Relaxed point defects in ZrLu4N4 (C2/m)

Each is one defect in a periodic cell, named by the atoms that it adds and removes. Nearby atoms may have rearranged, and its site needn't be the most stable one. Unless it was free, the lattice is the bulk crystal's, which may come from another functional.

One interstitial H atom (HLu20N20Zr5), relaxed in r2SCAN with the lattice free:
46
Lattice="-4.0721 0 7.089 -11.0683 0 -0.0005 5.5341 -8.3227 0.0003" pbc="T T T"
N -1.457 -8.321 0.638
N -6.993 -6.662 0.644
N -1.456 -4.994 0.636
N -6.99 -3.326 0.636
N -1.459 -1.658 0.645
Lu 2.523 -8.321 1.285
Lu -2.998 -6.656 1.304
Lu 2.535 -4.99 1.308
Lu -2.999 -3.33 1.308
Lu -8.532 -1.663 1.304
N -4.535 -8.321 2.068
N 1.02 -6.66 2.07
N -4.523 -4.993 2.066
N 1.011 -3.327 2.066
N -4.514 -1.66 2.069
Lu -0.385 -8.321 2.714
Lu -5.906 -6.636 2.707
Lu -0.386 -4.996 2.712
Lu -5.92 -3.324 2.711
Lu -11.44 -1.684 2.707
H -7.539 -8.321 3.496
Lu -3.625 -8.321 4.278
Lu 1.897 -6.636 4.285
Lu -3.623 -4.996 4.28
Lu -9.158 -3.324 4.28
Lu -3.637 -1.684 4.284
N 0.526 -8.321 4.924
N -5.03 -6.66 4.922
N -10.555 -4.993 4.925
N -5.02 -3.327 4.926
N -10.564 -1.66 4.922
Lu -6.533 -8.321 5.706
Lu -1.012 -6.656 5.688
Lu -6.545 -4.99 5.683
Lu -12.079 -3.33 5.683
Lu -6.546 -1.663 5.688
N -8.084 -6.662 6.347
N -2.55 -1.658 6.347
N -2.552 -8.321 6.353
N -2.553 -4.994 6.355
N -8.088 -3.326 6.355
Zr -9.575 -8.321 7.04
Zr -4.041 -6.655 7.04
Zr -9.575 -4.992 7.04
Zr -4.041 -3.328 7.04
Zr -9.575 -1.665 7.04
